Relaxed crystal structures

Fe5Co4Al (P4/mmm), relaxed in r2SCAN:
{"group": "P4/mmm", "cell": {"a": 2.838, "c": 14.242}, "sites": [["Al", "1a", 0, 0, 0], ["Co", "2h", 0.5, 0.5, 0.104], ["Fe", "2g", 0, 0, 0.1985], ["Co", "2h", 0.5, 0.5, 0.2988], ["Fe", "2g", 0, 0, 0.3973], ["Fe", "1d", 0.5, 0.5, 0.5]]}

Mn4Co5Al (P4/mmm), relaxed in r2SCAN:
{"group": "P4/mmm", "cell": {"a": 2.856, "c": 14.135}, "sites": [["Al", "1a", 0, 0, 0], ["Co", "2h", 0.5, 0.5, 0.1002], ["Mn", "2g", 0, 0, 0.1999], ["Co", "2h", 0.5, 0.5, 0.3002], ["Mn", "2g", 0, 0, 0.3999], ["Co", "1d", 0.5, 0.5, 0.5]]}

Fe11Co7Al2 (P-4m2), relaxed in r2SCAN:
{"group": "P-4m2", "cell": {"a": 4.008, "c": 14.242}, "sites": [["Co", "1a", 0, 0, 0], ["Fe", "1b", 0.5, 0.5, 0], ["Fe", "2e", 0, 0, 0.1975], ["Co", "2f", 0.5, 0.5, 0.1978], ["Co", "2e", 0, 0, 0.403], ["Co", "2f", 0.5, 0.5, 0.4032], ["Fe", "2g", 0, 0.5, 0.101], ["Al", "2g", 0, 0.5, 0.301], ["Fe", "2g", 0, 0.5, 0.4986], ["Fe", "2g", 0, 0.5, 0.7002], ["Fe", "2g", 0, 0.5, 0.9008]]}

Fe11Co7Al2 (P4/mmm), relaxed in r2SCAN:
{"group": "P4/mmm", "cell": {"a": 2.838, "c": 28.539}, "sites": [["Fe", "1a", 0, 0, 0], ["Fe", "2h", 0.5, 0.5, 0.0513], ["Co", "2g", 0, 0, 0.1004], ["Fe", "2h", 0.5, 0.5, 0.1506], ["Co", "2g", 0, 0, 0.1976], ["Al", "2h", 0.5, 0.5, 0.2497], ["Co", "2g", 0, 0, 0.3012], ["Fe", "2h", 0.5, 0.5, 0.3483], ["Fe", "2g", 0, 0, 0.4001], ["Fe", "2h", 0.5, 0.5, 0.4509], ["Co", "1b", 0, 0, 0.5]]}

LaCo11Al2 (I-42m), relaxed in r2SCAN:
{"group": "I-42m", "cell": {"a": 7.908, "c": 11.644}, "sites": [["La", "4c", 0, 0.5, 0], ["Co", "4e", 0, 0, 0.2565], ["Co", "8i", 0.1217, 0.1217, 0.0747], ["Co", "8i", 0.1172, 0.1172, 0.4327], ["Co", "8i", 0.1761, 0.1761, 0.6335], ["Al", "8i", 0.173, 0.173, 0.871], ["Co", "16j", 0.0633, 0.2985, 0.2528]]}

Fe5Co4Al (P4/mmm), relaxed in r2SCAN:
{"group": "P4/mmm", "cell": {"a": 2.835, "c": 14.526}, "sites": [["Al", "1a", 0, 0, 0], ["Fe", "2h", 0.5, 0.5, 0.1108], ["Co", "2g", 0, 0, 0.2067], ["Fe", "2h", 0.5, 0.5, 0.3045], ["Co", "2g", 0, 0, 0.4023], ["Fe", "1d", 0.5, 0.5, 0.5]]}

Fe5Co4Al (P4mm), relaxed in r2SCAN:
{"group": "P4mm", "cell": {"a": 2.839, "c": 14.411}, "sites": [["Al", "1a", 0, 0, 0], ["Co", "1b", 0.5, 0.5, 0.1027], ["Fe", "1a", 0, 0, 0.197], ["Co", "1b", 0.5, 0.5, 0.2965], ["Fe", "1a", 0, 0, 0.3937], ["Fe", "1b", 0.5, 0.5, 0.498], ["Co", "1a", 0, 0, 0.5957], ["Fe", "1b", 0.5, 0.5, 0.6938], ["Co", "1a", 0, 0, 0.7924], ["Fe", "1b", 0.5, 0.5, 0.8888]]}

Fe5Co4Al (P4/mmm), relaxed in r2SCAN:
{"group": "P4/mmm", "cell": {"a": 3.999, "c": 14.46}, "sites": [["Co", "1a", 0, 0, 0], ["Co", "1c", 0.5, 0.5, 0], ["Fe", "4i", 0, 0.5, 0.0971], ["Al", "2g", 0, 0, 0.2058], ["Fe", "2h", 0.5, 0.5, 0.2026], ["Co", "4i", 0, 0.5, 0.3061], ["Fe", "2g", 0, 0, 0.4006], ["Fe", "2h", 0.5, 0.5, 0.4017], ["Co", "2e", 0, 0.5, 0.5]]}

Fe5Co4Al (P4/mmm), relaxed in r2SCAN:
{"group": "P4/mmm", "cell": {"a": 4, "c": 29.077}, "sites": [["Fe", "2f", 0, 0.5, 0], ["Co", "2g", 0, 0, 0.0494], ["Co", "2h", 0.5, 0.5, 0.0489], ["Fe", "4i", 0, 0.5, 0.0971], ["Al", "2g", 0, 0, 0.1502], ["Co", "2h", 0.5, 0.5, 0.1501], ["Fe", "4i", 0, 0.5, 0.2031], ["Co", "2g", 0, 0, 0.251], ["Co", "2h", 0.5, 0.5, 0.2509], ["Fe", "4i", 0, 0.5, 0.2998], ["Al", "2g", 0, 0, 0.3539], ["Fe", "2h", 0.5, 0.5, 0.3519], ["Co", "4i", 0, 0.5, 0.4037], ["Fe", "2g", 0, 0, 0.4506], ["Fe", "2h", 0.5, 0.5, 0.4511], ["Co", "2e", 0, 0.5, 0.5]]}

Fe5Co4Al (P4/nmm), relaxed in r2SCAN:
{"group": "P4/nmm", "origin": 2, "cell": {"a": 4.006, "c": 14.312}, "sites": [["Fe", "2c", 0.25, 0.25, 0.0983], ["Fe", "2c", 0.25, 0.25, 0.2973], ["Fe", "2c", 0.25, 0.25, 0.7039], ["Fe", "4f", 0.75, 0.25, 0.4019], ["Co", "2a", 0.75, 0.25, 0], ["Co", "2c", 0.25, 0.25, 0.5002], ["Co", "4f", 0.75, 0.25, 0.2014], ["Al", "2c", 0.25, 0.25, 0.9012]]}
